Relaxed crystal structures

Bi4B6O15 (C2/c), relaxed in r2SCAN:
{"group": "C2/c", "cell": {"a": 11.828, "b": 4.531, "c": 19.432, "beta": 98.09}, "sites": [["Bi", "8f", 0.1293, 0.1889, 0.0934], ["Bi", "8f", 0.1461, 0.1996, 0.2999], ["B", "8f", 0.0665, 0.2771, 0.6965], ["B", "8f", 0.0989, 0.2943, 0.9117], ["B", "8f", 0.1694, 0.2065, 0.4723], ["O", "4e", 0, 0.847, 0.25], ["O", "8f", 0.0131, 0.1893, 0.6262], ["O", "8f", 0.0765, 0.4083, 0.1997], ["O", "8f", 0.0855, 0.4015, 0.4364], ["O", "8f", 0.1279, 0.0954, 0.9712], ["O", "8f", 0.1771, 0.1194, 0.7092], ["O", "8f", 0.1826, 0.2856, 0.8631], ["O", "8f", 0.2111, 0.274, 0.5485]]}

Sn2B2O7 (C2/m), relaxed in r2SCAN:
{"group": "C2/m", "cell": {"a": 6.312, "b": 8.156, "c": 4.293, "beta": 102.65}, "sites": [["Sn", "4g", 0, 0.3071, 0], ["B", "4i", 0.2024, 0, 0.4191], ["O", "2c", 0, 0, 0.5], ["O", "4i", 0.3772, 0, 0.7106], ["O", "8j", 0.2327, 0.1505, 0.2264]]}

Zn4O(BO3)2 (F4132), relaxed in r2SCAN:
{"group": "F4_132", "cell": {"a": 10.459}, "sites": [["Zn", "32e", 0.3577, 0.3577, 0.3577], ["B", "16d", 0.625, 0.625, 0.625], ["O", "8a", 0, 0, 0], ["O", "48g", 0.125, 0.468, 0.782]]}

In3BO6 (Pnma), relaxed in r2SCAN:
{"group": "Pbnm", "cell": {"a": 4.668, "b": 10.854, "c": 9.187}, "sites": [["In", "8d", 0.9677, 0.6322, 0.4339], ["In", "4c", 0.9911, 0.9163, 0.25], ["B", "4c", 0.4039, 0.7172, 0.25], ["O", "4c", 0.7132, 0.7189, 0.25], ["O", "4c", 0.2735, 0.5916, 0.25], ["O", "8d", 0.2644, 0.7832, 0.1206], ["O", "8d", 0.7373, 0.9635, 0.0778]]}

Ga3BO6 (Pnma), relaxed in r2SCAN:
{"group": "Pbnm", "cell": {"a": 4.411, "b": 9.884, "c": 8.42}, "sites": [["Ga", "8d", 0.9778, 0.6285, 0.4354], ["Ga", "4c", 0.9737, 0.9138, 0.25], ["B", "4c", 0.4084, 0.7155, 0.25], ["O", "4c", 0.734, 0.7178, 0.25], ["O", "4c", 0.2711, 0.5787, 0.25], ["O", "8d", 0.2545, 0.7857, 0.1104], ["O", "8d", 0.7329, 0.9647, 0.0804]]}

SbBO4 (I41/amd), relaxed in r2SCAN:
{"group": "I4_1/amd", "origin": 2, "cell": {"a": 6.235, "c": 5.546}, "sites": [["Sb", "4a", 0, 0.75, 0.125], ["B", "4b", 0, 0.25, 0.375], ["O", "16h", 0, 0.0735, 0.1973]]}

Ti2B2O7 (C2/c), relaxed in r2SCAN:
{"group": "C2/c", "cell": {"a": 6.065, "b": 7.692, "c": 8.471, "beta": 102.51}, "sites": [["Ti", "8f", 0.0015, 0.1957, 0.0107], ["B", "8f", 0.2072, 0.4817, 0.2089], ["O", "4e", 0, 0.4275, 0.25], ["O", "8f", 0.1203, 0.0004, 0.6406], ["O", "8f", 0.2042, 0.3603, 0.6056], ["O", "8f", 0.2384, 0.1676, 0.8859]]}
